Relaxed structures from a DFT study of these cases:
- N on O's site with added F near the interface of amorphous Al2O3 on amorphous InGaZnO4
- N on O's site near the interface of amorphous Al2O3 on amorphous InGaZnO4

They can include metastable forms and reference structures, such as a clean host or a free molecule. Learned potentials proposed many of the starting structures, and made any amorphous part.

A periodic cell (Al52Ga20In20NO157Zn20, charge +4, net moment 1 μB), relaxed in r2SCAN:
270
Lattice="11 0 0 0 11 0 0 0 25.6374" pbc="T T T"
Ga 8.302 3.65 0.249
O 7.559 9.456 0.292
O 0.272 9.889 0.276
In 2.531 3.868 0.476
Zn 6.88 0.217 0.706
Zn 3.53 0.513 0.656
O 5.701 7.161 0.71
O 8.977 5.263 0.948
Ga 5.76 5.26 0.979
In 10.941 6.11 1.076
In 3.548 7.487 1.108
In 9.406 9.06 1.096
O 5.896 3.162 1.202
O 1.385 7.683 1.155
O 3.887 5.263 1.433
O 9.02 2.594 1.604
O 3.357 9.801 1.594
O 3.129 2.18 1.656
Zn 10.931 2.84 1.669
O 0.38 0.923 1.76
Zn 1.477 9.614 1.867
O 0.863 4.454 2.173
O 5.878 0.269 2.454
O 9.677 7.448 2.514
Ga 5.851 2.103 2.653
O 8.814 10.419 2.694
O 6.382 5.437 2.829
Zn 8.471 5.702 2.764
Ga 10.401 0.225 3.15
O 4.239 7.678 3.098
Zn 4.434 4.707 3.278
Ga 2.889 1.969 3.439
In 4.348 9.876 3.447
Zn 8.835 2.773 3.496
O 0.482 9.676 3.578
O 1.14 6.717 3.846
O 4.633 2.796 3.934
O 7.115 2.086 4.038
Ga 1.19 4.847 3.962
In 6.105 7.234 3.992
Ga 10.769 7.921 3.952
O 9.325 4.533 4.093
O 3.012 0.335 4.195
O 1.63 2.924 4.32
O 10.005 1.447 4.425
In 7.494 10.885 4.418
O 3.081 5.129 4.571
Zn 2.956 7.113 4.564
O 6.029 9.295 4.615
O 7.876 6.894 5.019
Zn 1.717 10.155 5.089
O 3.147 8.879 5.297
Ga 5.814 2.367 5.549
Zn 0.022 2.592 5.584
O 0.597 4.642 5.835
In 8.374 5.011 5.818
O 4.997 6.77 5.758
O 10.54 7.932 5.752
O 8.845 10.149 5.858
O 6.434 0.732 6.114
In 2.61 3.814 6.182
O 6.653 3.904 6.35
O 4.174 2.392 6.591
Zn 0.175 6.322 6.62
In 8.614 8.197 6.59
In 4.792 8.67 6.587
Zn 5.313 5.271 6.791
O 0.985 10.476 6.855
O 1.41 2.277 7.057
O 9.656 2.356 7.158
In 9.948 0.152 7.296
Zn 2.728 0.781 7.301
O 9.217 6.085 7.406
O 1.584 7.176 7.645
O 6.782 8.761 7.62
O 4.136 10.419 7.688
O 3.754 4.702 7.845
Ga 0.977 8.881 7.88
In 6.286 10.918 8.026
Ga 4.342 2.879 8.425
O 10.149 8.926 8.413
In 8.056 2.485 8.526
N 6.435 5.681 8.587
O 8.296 0.28 8.68
O 6.021 2.005 8.7
In 0.253 2.907 8.701
O 4.362 7.861 8.744
Zn 2.944 6.404 8.756
O 3.094 1.655 9.188
O 6.905 4.803 9.213
O 10.849 0.913 9.346
Zn 9.456 5.66 9.287
O 1.939 9.581 9.333
Ga 3.78 9.549 9.439
O 9.455 3.765 9.547
In 6.332 8.016 9.608
O 1.574 3.995 9.887
Zn 1.586 0.306 9.993
O 5.579 10.05 9.952
O 8.192 7.261 10.147
Ga 9.877 8.158 10.085
O 4.574 3.489 10.258
O 10.799 6.602 10.342
In 9.272 0.334 10.649
O 7.863 1.912 10.732
Zn 5.914 2.001 10.704
O 2.989 6.389 10.746
Ga 2.743 2.811 10.786
Ga 4.289 5.058 11.149
O 5.575 6.337 11.263
O 9.78 9.473 11.364
O 1.923 1.366 11.526
In 1.143 5.437 11.516
O 3.441 9.384 11.575
In 9.116 3.193 11.744
Ga 4.266 7.643 11.915
Zn 7.615 6.55 11.97
Zn 5.249 10.381 12.079
O 3.071 4.133 12.243
O 5.91 8.568 12.244
O 5.175 1.256 12.262
O 10.912 3.867 12.256
O 7.975 4.76 12.399
O 10.019 1.152 12.553
Ga 0.854 1.283 12.984
Ga 9.843 8.945 13.166
Ga 2.343 9.19 13.203
O 8.323 7.841 13.297
O 0.6 8.291 13.29
O 3.293 7.455 13.423
O 0.911 5.623 13.64
Ga 5.958 1.992 13.732
O 7.795 2.32 13.809
O 5.758 3.84 13.801
O 1.51 10.783 13.809
Ga 6.729 8.602 13.935
Zn 3.871 4.246 13.981
Al 7.647 4.189 14.046
Al 0.079 4.118 14.071
O 6.441 10.394 14.147
O 0.994 2.586 14.22
Al 0.718 7.06 14.578
O 9.55 10.009 14.618
In 9.21 1.081 14.793
O 9.414 4.069 14.783
O 7.351 5.662 15.032
O 3.155 9.337 14.995
O 4.071 5.778 15.326
Al 3.656 7.614 15.29
O 5.701 7.706 15.287
O 5.341 1.534 15.439
O 10.229 7.306 15.483
Al 1.967 10.501 15.579
O 3.102 3.499 15.697
Al 6.212 0.014 15.772
O 1.976 6.921 15.752
Al 5.755 5.837 15.874
Al 8.68 6.523 15.912
Al 1.315 2.553 16.018
O 0.685 4.332 15.996
Al 2.382 5.177 16.091
Al 9.854 9.026 16.126
O 2.229 1.077 16.241
O 7.86 0.371 16.305
O 10.471 1.987 16.293
O 8.19 8.256 16.311
O 0.521 9.704 16.32
Al 4.596 2.828 16.454
Al 9.744 3.658 16.626
O 5.715 4.188 16.725
O 5.548 9.805 16.84
Al 6.541 8.274 16.981
O 8.041 2.917 17.207
O 8.913 5.253 17.154
O 3.935 7.734 17.285
O 6.587 6.441 17.424
Al 7.25 4.456 17.597
O 2.745 10.244 17.651
Al 7.893 1.274 17.821
O 2.494 5.266 17.843
O 4.237 2.035 17.946
Al 4.188 9.366 17.862
O 1.495 2.633 18
Al 1.009 9.645 18.034
Al 2.606 1.107 18.12
Al 2.727 6.939 18.337
O 10.15 9.149 18.434
O 10.299 3.569 18.453
O 6.461 0.634 18.645
O 1.36 8.015 18.567
Al 10.884 1.864 18.721
Al 1.148 4.349 18.651
O 6.789 8.565 18.74
O 0.868 0.256 18.806
O 9.334 0.901 18.763
O 0.113 5.792 18.901
Al 9.438 5.091 19.228
Al 7.208 6.843 19.184
Al 10.687 7.493 19.249
O 7.474 4.8 19.324
O 8.952 6.889 19.369
Al 5.085 1.585 19.478
O 4.555 9.39 19.638
Al 9.473 10.345 19.613
Al 6.381 10.032 19.8
O 3.312 0.937 19.878
O 3.46 6.776 19.936
O 1.894 4.256 20.329
O 5.953 6.437 20.382
O 0.459 1.947 20.459
O 5.965 2.859 20.453
O 7.999 10.252 20.506
Al 0.995 0.211 20.704
Al 6.147 4.666 20.793
Al 4.842 7.81 20.753
O 2.101 9.78 20.848
O 5.551 0.407 20.879
O 9.773 4.704 20.941
Al 3.77 10.537 20.942
Al 2.96 5.5 21.043
O 0.123 7.5 20.992
O 10.474 10.338 21.03
Al 1.33 3.019 21.487
O 6.196 8.841 21.462
O 4.371 4.612 21.664
Al 6.575 1.698 21.805
Al 0.039 5.77 21.829
Al 1.698 8.211 21.785
O 3.617 8.211 22.04
O 1.8 6.304 22.118
Al 7.61 9.643 22.125
O 8.251 2.329 22.211
O 7.193 4.858 22.294
Al 8.86 4.156 22.377
O 0.997 0.48 22.513
O 2.703 2.464 22.52
O 0.46 3.996 22.635
Al 10.618 10.235 22.846
O 3.873 10.933 22.765
Al 4.144 3.394 22.94
O 7.013 0.122 23.026
O 9.07 9.068 22.966
O 5.6 2.403 23.139
O 9.781 5.942 23.095
Al 2.464 0.849 23.307
O 0.787 8.871 23.278
Al 6.593 5.753 23.701
O 5.03 6.422 23.695
Al 4.15 7.893 23.667
Al 5.36 10.815 23.741
Al 8.656 1.632 23.817
Al 9.27 7.462 23.766
O 9.997 0.497 24.172
O 9.316 3.488 24.163
O 7.58 7.156 24.222
Al 0.091 3.899 24.322
O 5.363 9.114 24.276
O 4.065 3.475 24.72
O 2.826 8.016 24.797
O 2.124 0.522 24.966
Al 5.71 2.608 25.03
Al 1.042 8.397 25.021
O 6.684 4.56 25.068
O 5.196 0.782 25.246
O 7.496 1.917 25.156
O 1.032 5.113 25.185
O 10.271 7.663 25.225
Al 6.551 8.203 25.227
O 0.573 2.561 25.378
Al 0.418 0.716 25.514

A periodic cell (Al52Ga20In20NO157Zn20, charge +2, net moment 1 μB), relaxed in r2SCAN:
270
Lattice="11 0 0 0 11 0 0 0 25.6374" pbc="T T T"
Ga 8.287 3.663 0.276
O 7.561 9.453 0.277
O 0.273 9.892 0.274
In 2.525 3.863 0.477
Zn 6.873 0.215 0.678
Zn 3.558 0.494 0.669
O 5.692 7.149 0.683
Ga 5.752 5.253 0.98
O 8.951 5.276 0.984
In 10.924 6.113 1.089
In 3.535 7.469 1.104
O 1.374 7.68 1.141
In 9.404 9.065 1.104
O 5.9 3.156 1.19
O 3.881 5.252 1.427
O 3.126 2.174 1.639
O 9.008 2.599 1.613
O 3.339 9.766 1.562
Zn 10.914 2.837 1.692
O 0.365 0.924 1.765
Zn 1.469 9.605 1.874
O 0.844 4.452 2.166
O 5.761 0.255 2.333
O 9.684 7.453 2.514
Ga 5.804 2.065 2.623
O 8.799 10.421 2.689
O 6.365 5.418 2.818
Zn 8.473 5.711 2.824
O 4.242 7.657 3.077
Ga 10.386 0.227 3.161
Zn 4.456 4.691 3.293
Ga 2.863 1.96 3.422
In 4.335 9.854 3.417
Zn 8.773 2.763 3.511
O 0.469 9.68 3.57
O 1.155 6.717 3.802
O 4.612 2.765 3.915
O 7.078 1.981 3.991
Ga 1.189 4.843 3.952
In 6.094 7.208 4.003
Ga 10.786 7.914 3.953
O 2.982 0.311 4.135
O 9.265 4.501 4.139
O 1.593 2.899 4.294
O 9.975 1.452 4.423
O 3.06 5.094 4.531
In 7.514 10.857 4.468
Zn 2.974 7.079 4.568
O 6.035 9.288 4.553
O 7.894 6.887 4.975
Zn 1.71 10.16 5.095
O 3.143 8.878 5.24
Ga 5.779 2.314 5.542
Zn 10.956 2.634 5.594
O 4.955 6.722 5.726
O 10.561 7.923 5.742
O 0.589 4.64 5.799
In 8.302 5.007 5.87
O 8.889 10.148 5.867
O 6.405 0.684 6.119
In 2.597 3.78 6.153
O 6.594 3.859 6.239
In 4.784 8.658 6.534
O 4.134 2.33 6.574
In 8.642 8.187 6.588
Zn 0.135 6.286 6.652
O 0.968 10.474 6.848
Zn 5.358 5.308 6.937
O 1.369 2.263 7.037
O 9.605 2.401 7.169
In 9.925 0.204 7.327
Zn 2.717 0.776 7.303
O 9.24 6.098 7.388
O 6.773 8.764 7.524
O 1.544 7.166 7.629
O 4.13 10.404 7.658
O 3.657 4.644 7.804
Ga 0.944 8.871 7.863
In 6.291 10.893 8.065
Ga 4.325 2.875 8.406
O 10.124 8.923 8.405
In 7.979 2.67 8.546
N 6.415 5.679 8.523
O 4.277 7.794 8.583
O 8.277 0.339 8.693
O 5.972 1.967 8.71
In 0.268 2.9 8.708
Zn 2.895 6.331 8.71
O 7.271 4.8 9.049
O 3.065 1.659 9.182
O 10.871 0.889 9.34
Zn 9.194 5.633 9.335
Ga 3.772 9.454 9.345
O 1.934 9.558 9.31
In 6.304 7.702 9.368
O 9.567 3.724 9.614
O 1.593 3.993 9.896
O 5.557 9.856 9.904
Zn 1.614 0.286 9.995
Ga 9.872 8.143 10.082
O 4.563 3.504 10.243
O 8.184 7.333 10.218
O 10.729 6.549 10.325
In 9.257 0.363 10.627
Zn 5.917 2.089 10.719
O 2.973 6.394 10.714
O 7.848 1.95 10.76
Ga 2.748 2.815 10.791
Ga 4.277 5.085 11.113
O 5.551 6.359 11.344
O 9.822 9.499 11.34
O 1.942 1.357 11.535
In 1.111 5.436 11.476
O 3.398 9.372 11.574
In 9.135 3.234 11.721
Zn 5.225 10.37 11.895
Zn 7.58 6.584 11.983
Ga 4.274 7.668 11.955
O 5.22 1.219 12.25
O 3.091 4.139 12.243
O 10.945 3.835 12.276
O 7.998 4.79 12.433
O 5.841 8.624 12.38
O 10.02 1.15 12.553
Ga 0.85 1.292 12.975
Ga 9.838 8.957 13.127
Ga 2.341 9.205 13.2
O 8.314 7.871 13.322
O 0.598 8.307 13.29
O 3.261 7.458 13.441
O 0.91 5.625 13.623
Ga 6.002 1.905 13.748
O 5.78 3.772 13.823
O 1.509 10.796 13.825
O 7.823 2.312 13.854
Zn 3.912 4.232 13.965
Ga 6.737 8.675 13.976
Al 0.095 4.118 14.073
Al 7.647 4.175 14.055
O 0.994 2.575 14.239
O 6.566 10.471 14.235
Al 0.739 7.061 14.556
O 9.578 10.011 14.6
In 9.229 1.07 14.8
O 9.431 4.091 14.803
O 3.151 9.344 15.015
O 7.349 5.649 15.053
O 4.088 5.783 15.321
Al 3.655 7.62 15.288
O 5.718 7.725 15.322
O 5.379 1.534 15.488
O 10.247 7.3 15.466
Al 1.96 10.506 15.586
O 3.122 3.499 15.697
O 1.98 6.915 15.754
Al 6.273 0.04 15.854
Al 5.761 5.857 15.892
Al 8.701 6.515 15.894
Al 1.326 2.557 16.028
O 0.707 4.336 16.002
Al 2.403 5.176 16.088
Al 9.868 9.018 16.078
O 2.231 1.078 16.259
O 10.481 1.994 16.318
O 8.218 8.25 16.328
O 0.514 9.712 16.345
O 7.932 0.365 16.377
Al 4.615 2.838 16.463
Al 9.755 3.667 16.632
O 5.716 4.207 16.752
O 5.566 9.811 16.871
Al 6.563 8.277 16.994
O 8.049 2.934 17.224
O 8.925 5.265 17.162
O 3.937 7.734 17.292
O 6.596 6.449 17.446
Al 7.26 4.478 17.603
O 2.748 10.25 17.673
O 2.515 5.268 17.843
Al 7.925 1.302 17.861
Al 4.188 9.366 17.863
O 4.243 2.048 17.959
O 1.51 2.647 18.012
Al 2.612 1.113 18.131
Al 1.005 9.652 18.061
Al 2.731 6.941 18.344
O 10.313 3.582 18.458
O 10.181 9.167 18.51
O 6.473 0.652 18.648
O 1.377 8.024 18.577
Al 10.902 1.883 18.733
Al 1.156 4.371 18.652
O 0.879 0.275 18.821
O 9.35 0.934 18.818
O 6.805 8.573 18.754
O 0.125 5.812 18.879
Al 9.461 5.115 19.221
Al 7.224 6.852 19.197
O 7.485 4.807 19.333
Al 10.703 7.506 19.287
O 8.96 6.898 19.378
Al 5.093 1.592 19.487
O 4.561 9.393 19.641
Al 9.485 10.366 19.646
Al 6.385 10.039 19.804
O 3.321 0.943 19.889
O 3.469 6.779 19.944
O 1.896 4.278 20.339
O 5.964 6.444 20.39
O 0.476 1.965 20.47
O 5.987 2.861 20.456
O 7.999 10.266 20.515
Al 0.998 0.23 20.724
Al 6.166 4.67 20.792
Al 4.849 7.814 20.756
O 5.558 0.411 20.88
O 9.799 4.727 20.933
O 2.09 9.788 20.852
Al 3.763 10.531 20.944
O 0.124 7.517 21.013
Al 2.964 5.516 21.064
O 10.466 10.39 21.069
Al 1.333 3.043 21.497
O 6.204 8.845 21.466
O 4.386 4.614 21.651
Al 6.594 1.702 21.813
Al 0.062 5.815 21.823
Al 1.682 8.199 21.784
O 3.622 8.236 22.034
Al 7.615 9.652 22.131
O 8.273 2.342 22.222
O 1.829 6.298 22.164
O 7.215 4.866 22.291
Al 8.898 4.19 22.379
O 1.012 0.496 22.532
O 2.709 2.484 22.525
O 0.438 3.989 22.646
O 3.871 10.945 22.759
Al 4.154 3.412 22.937
Al 10.627 10.252 22.866
O 7.002 0.124 23.018
O 9.071 9.084 22.979
O 5.614 2.429 23.13
O 9.785 5.948 23.092
Al 2.477 0.87 23.321
O 0.79 8.883 23.29
Al 6.599 5.754 23.695
O 5.035 6.421 23.659
Al 4.144 7.886 23.659
Al 5.356 10.806 23.727
Al 8.688 1.677 23.835
Al 9.273 7.471 23.762
O 10.007 0.517 24.186
O 9.318 3.507 24.188
O 7.581 7.16 24.212
Al 0.094 3.907 24.336
O 5.358 9.11 24.27
O 4.067 3.486 24.714
O 2.824 8 24.79
O 2.137 0.534 24.978
Al 5.713 2.612 25.019
Al 1.041 8.393 25.023
O 6.682 4.565 25.062
O 5.188 0.792 25.208
O 7.498 1.92 25.152
O 1.026 5.123 25.193
O 10.263 7.666 25.226
Al 6.549 8.201 25.221
O 0.579 2.568 25.389
Al 0.432 0.722 25.529

A periodic cell (Al52Ga20In20NO157Zn20, charge +3), relaxed in r2SCAN:
270
Lattice="11 0 0 0 11 0 0 0 25.6374" pbc="T T T"
Ga 8.295 3.654 0.26
O 7.556 9.452 0.285
O 0.271 9.886 0.274
In 2.527 3.862 0.475
Zn 6.878 0.216 0.695
Zn 3.535 0.506 0.656
O 5.699 7.155 0.702
Ga 5.756 5.256 0.977
O 8.964 5.267 0.965
In 10.933 6.108 1.079
In 3.543 7.477 1.103
O 1.38 7.679 1.149
In 9.403 9.06 1.092
O 5.897 3.155 1.198
O 3.884 5.255 1.428
O 9.012 2.592 1.607
O 3.351 9.79 1.583
O 3.127 2.175 1.653
Zn 10.922 2.834 1.674
O 0.372 0.919 1.759
Zn 1.474 9.607 1.865
O 0.852 4.448 2.17
O 5.852 0.261 2.424
O 9.675 7.451 2.511
Ga 5.84 2.089 2.647
O 8.809 10.416 2.691
O 6.373 5.422 2.824
Zn 8.469 5.709 2.787
O 4.234 7.666 3.088
Ga 10.395 0.221 3.152
Zn 4.437 4.697 3.281
Ga 2.884 1.963 3.437
In 4.345 9.862 3.435
Zn 8.819 2.765 3.5
O 0.478 9.675 3.575
O 1.137 6.712 3.826
O 4.629 2.784 3.931
Ga 10.772 7.918 3.949
O 7.106 2.052 4.03
Ga 1.179 4.84 3.959
In 6.092 7.211 3.999
O 9.311 4.52 4.102
O 3.006 0.323 4.176
O 1.618 2.909 4.314
O 10.001 1.447 4.422
In 7.492 10.87 4.429
O 3.061 5.112 4.545
Zn 2.955 7.093 4.559
O 6.029 9.279 4.59
O 7.88 6.875 4.997
Zn 1.714 10.157 5.091
O 3.139 8.87 5.274
Ga 5.807 2.343 5.556
Zn 0.008 2.596 5.589
O 4.976 6.726 5.744
O 10.538 7.92 5.744
O 0.589 4.638 5.825
In 8.359 4.994 5.832
O 8.86 10.152 5.855
O 6.414 0.7 6.114
In 2.611 3.807 6.17
O 6.664 3.853 6.353
O 4.159 2.365 6.584
Zn 0.144 6.303 6.637
In 8.618 8.194 6.571
In 4.775 8.647 6.567
Zn 5.372 5.304 6.907
O 0.977 10.476 6.851
O 1.399 2.276 7.054
O 9.634 2.377 7.158
In 9.934 0.171 7.311
Zn 2.728 0.778 7.305
O 9.203 6.087 7.412
O 1.552 7.17 7.637
O 6.776 8.748 7.561
O 4.132 10.405 7.687
O 3.714 4.676 7.829
Ga 0.962 8.879 7.875
In 6.284 10.894 8.043
Ga 4.331 2.876 8.416
O 10.139 8.94 8.415
In 8.002 2.571 8.506
N 6.424 5.737 8.566
O 8.28 0.316 8.681
O 5.988 1.976 8.709
In 0.245 2.916 8.698
Zn 2.902 6.365 8.739
O 4.309 7.816 8.656
O 7.077 4.878 9.133
O 3.082 1.661 9.19
O 10.853 0.914 9.341
Zn 9.366 5.682 9.335
O 1.933 9.572 9.326
Ga 3.776 9.485 9.41
In 6.329 7.851 9.486
O 9.479 3.774 9.554
O 1.571 3.999 9.888
O 5.588 9.918 9.93
Zn 1.594 0.303 9.987
Ga 9.898 8.176 10.099
O 4.576 3.506 10.249
O 8.226 7.295 10.194
O 10.806 6.606 10.328
In 9.259 0.358 10.637
O 7.856 1.947 10.729
Zn 5.914 2.05 10.715
O 2.981 6.388 10.734
Ga 2.736 2.818 10.781
Ga 4.277 5.071 11.144
O 5.567 6.345 11.288
O 9.807 9.505 11.369
O 1.923 1.367 11.524
In 1.135 5.447 11.509
O 3.439 9.368 11.564
In 9.122 3.221 11.727
Ga 4.288 7.652 11.944
Zn 7.61 6.582 11.989
Zn 5.268 10.361 11.989
O 3.073 4.131 12.244
O 5.208 1.223 12.252
O 10.922 3.865 12.259
O 5.895 8.576 12.333
O 7.982 4.781 12.412
O 10.014 1.16 12.549
Ga 0.848 1.287 12.977
Ga 9.848 8.966 13.169
Ga 2.347 9.192 13.198
O 8.334 7.861 13.323
O 0.601 8.301 13.298
O 3.279 7.452 13.428
O 0.9 5.632 13.637
Ga 5.978 1.946 13.739
O 7.806 2.317 13.827
O 5.764 3.804 13.796
O 1.517 10.79 13.805
Zn 3.888 4.233 13.977
Al 7.644 4.184 14.047
Ga 6.747 8.637 13.979
Al 0.082 4.121 14.072
O 0.992 2.583 14.223
O 6.509 10.433 14.194
Al 0.72 7.066 14.581
O 9.568 10.015 14.636
In 9.213 1.078 14.802
O 9.418 4.078 14.789
O 7.346 5.66 15.035
O 3.16 9.341 14.996
O 4.077 5.779 15.32
Al 3.657 7.617 15.291
O 5.703 7.714 15.308
O 5.355 1.533 15.461
O 10.237 7.31 15.498
Al 1.97 10.507 15.573
O 3.11 3.498 15.696
Al 6.239 0.027 15.815
O 1.98 6.92 15.753
Al 5.756 5.846 15.883
Al 8.684 6.525 15.905
Al 1.318 2.555 16.02
O 0.695 4.335 15.993
Al 2.391 5.178 16.09
Al 9.861 9.028 16.148
O 2.231 1.08 16.244
O 7.89 0.371 16.344
O 10.475 1.992 16.301
O 8.189 8.257 16.312
O 0.535 9.705 16.323
Al 4.602 2.831 16.459
Al 9.744 3.662 16.629
O 5.716 4.194 16.73
O 5.553 9.807 16.855
Al 6.543 8.272 16.991
O 8.041 2.924 17.215
O 8.911 5.256 17.152
O 3.933 7.734 17.291
O 6.586 6.441 17.434
Al 7.25 4.466 17.601
O 2.754 10.252 17.659
Al 7.903 1.289 17.845
O 2.507 5.266 17.842
Al 4.188 9.365 17.867
O 4.239 2.042 17.954
O 1.5 2.64 18.002
Al 1.018 9.651 18.037
Al 2.609 1.111 18.124
Al 2.725 6.939 18.345
O 10.152 9.159 18.425
O 10.302 3.572 18.452
O 6.462 0.642 18.648
Al 1.15 4.363 18.65
O 1.368 8.025 18.569
Al 10.891 1.873 18.725
O 6.789 8.566 18.748
O 0.872 0.263 18.806
O 9.341 0.915 18.785
O 0.116 5.803 18.862
Al 9.451 5.108 19.214
Al 7.214 6.844 19.192
O 7.476 4.803 19.328
Al 10.697 7.494 19.266
O 8.953 6.896 19.359
Al 5.086 1.587 19.486
O 4.556 9.39 19.642
Al 9.477 10.349 19.614
Al 6.38 10.033 19.804
O 3.315 0.938 19.884
O 3.459 6.775 19.944
O 1.89 4.27 20.334
O 5.956 6.439 20.387
O 0.469 1.953 20.459
O 5.975 2.858 20.457
O 8 10.253 20.503
Al 0.995 0.216 20.707
Al 6.156 4.667 20.795
Al 4.843 7.809 20.754
O 2.094 9.78 20.848
O 5.554 0.407 20.881
O 9.789 4.727 20.926
Al 3.763 10.529 20.945
O 0.12 7.511 20.993
O 10.469 10.359 21.034
Al 2.957 5.509 21.065
Al 1.324 3.032 21.489
O 6.2 8.841 21.463
O 4.379 4.612 21.662
Al 6.587 1.7 21.811
Al 0.054 5.812 21.813
Al 1.679 8.19 21.774
O 3.619 8.225 22.035
Al 7.613 9.648 22.123
O 8.265 2.338 22.216
O 1.818 6.293 22.16
O 7.208 4.861 22.293
Al 8.893 4.182 22.373
O 0.999 0.483 22.517
O 2.699 2.475 22.523
O 0.427 3.98 22.636
Al 10.621 10.236 22.844
O 3.87 10.94 22.764
Al 4.146 3.399 22.939
O 7.007 0.122 23.02
O 9.069 9.076 22.97
O 5.604 2.41 23.137
O 9.783 5.942 23.088
Al 2.464 0.858 23.308
O 0.786 8.874 23.281
Al 6.598 5.751 23.697
O 5.036 6.424 23.686
Al 4.143 7.889 23.66
Al 5.358 10.81 23.734
Al 8.675 1.658 23.825
Al 9.273 7.464 23.758
O 10.002 0.505 24.176
O 9.316 3.497 24.181
O 7.583 7.156 24.218
Al 0.092 3.901 24.326
O 5.359 9.111 24.272
O 4.065 3.474 24.719
O 2.826 8.012 24.796
O 2.126 0.525 24.967
Al 5.711 2.606 25.025
Al 1.041 8.392 25.016
O 6.681 4.56 25.066
O 5.193 0.782 25.235
O 7.496 1.916 25.154
O 1.029 5.113 25.189
O 10.267 7.66 25.222
Al 6.548 8.199 25.221
O 0.577 2.562 25.382
Al 0.42 0.715 25.515
